Relaxed crystal structures

NaPrTe2 (Fd-3m), relaxed in PBE:
{"group": "Fd-3m", "origin": 2, "cell": {"a": 13.003}, "sites": [["Na", "16c", 0, 0, 0], ["Pr", "16d", 0.5, 0.5, 0.5], ["Te", "32e", 0.2529, 0.2529, 0.2529]]}

KPrTe4 (P4/nbm), relaxed in PBE:
{"group": "P4/nbm", "origin": 2, "cell": {"a": 6.974, "c": 9.021}, "sites": [["Pr", "2a", 0.25, 0.25, 0], ["K", "2b", 0.25, 0.25, 0.5], ["Te", "8m", 0.1066, -0.1066, 0.2148]]}

PrSbTe (Pnma), relaxed in PBE:
{"group": "Pnma", "cell": {"a": 19.273, "b": 4.383, "c": 4.381}, "sites": [["Pr", "4c", 0.1376, 0.25, 0.7385], ["Sb", "4c", 0.0006, 0.25, 0.2346], ["Te", "4c", 0.3117, 0.25, 0.7398]]}

PrInTe2 (R-3m), relaxed in PBE:
{"group": "R-3m", "cell": {"a": 4.559, "c": 24.381}, "sites": [["In", "3a", 0, 0, 0], ["Pr", "3b", 0, 0, 0.5], ["Te", "6c", 0, 0, 0.2427]]}

PrCuTe2 (P21/c), relaxed in PBE:
{"group": "P2_1/c", "cell": {"a": 7.176, "b": 8.085, "c": 7.711, "beta": 95.04}, "sites": [["Pr", "4e", 0.3043, 0.0432, 0.1974], ["Cu", "4e", 0.0605, 0.6531, 0.0475], ["Te", "4e", 0.1039, 0.389, 0.2765], ["Te", "4e", 0.5839, 0.283, -0.0048]]}

BaPrCuTe3 (Cmcm), relaxed in PBE:
{"group": "Cmcm", "cell": {"a": 4.515, "b": 15.019, "c": 11.822}, "sites": [["Pr", "4a", 0, 0, 0], ["Ba", "4c", 0, 0.7499, 0.25], ["Cu", "4c", 0, 0.4689, 0.25], ["Te", "4c", 0, 0.0726, 0.25], ["Te", "8f", 0, 0.3604, 0.0705]]}

Pr3BiTe3 (R3c), relaxed in PBE:
{"group": "R3c", "cell": {"a": 13.608, "c": 8.411}, "sites": [["Pr", "18b", 0.8354, 0.0423, 0.4167], ["Bi", "6a", 0, 0, 0.1566], ["Te", "18b", 0.8842, 0.2684, 0.6145]]}

Pr3SbTe3 (R3c), relaxed in PBE:
{"group": "R3c", "cell": {"a": 13.573, "c": 8.332}, "sites": [["Pr", "18b", 0.8384, 0.0412, 0.4167], ["Sb", "6a", 0, 0, 0.1572], ["Te", "18b", 0.8843, 0.2678, 0.6147]]}

CsPr2CuTe4 (Cmcm), relaxed in PBE:
{"group": "Cmcm", "cell": {"a": 4.548, "b": 16.055, "c": 15.859}, "sites": [["Cs", "4c", 0, 0.1065, 0.25], ["Pr", "8f", 0, 0.3652, 0.0616], ["Cu", "4c", 0, 0.8371, 0.25], ["Te", "4c", 0, 0.4247, 0.25], ["Te", "8f", 0, 0.2616, 0.6138], ["Te", "4a", 0, 0, 0]]}

PrLuTe3 (Cmcm), relaxed in PBE:
{"group": "Cmcm", "cell": {"a": 4.313, "b": 14.162, "c": 10.742}, "sites": [["Lu", "4a", 0, 0, 0], ["Pr", "4c", 0, 0.7502, 0.25], ["Te", "4c", 0, 0.0858, 0.25], ["Te", "8f", 0, 0.3548, 0.0587]]}
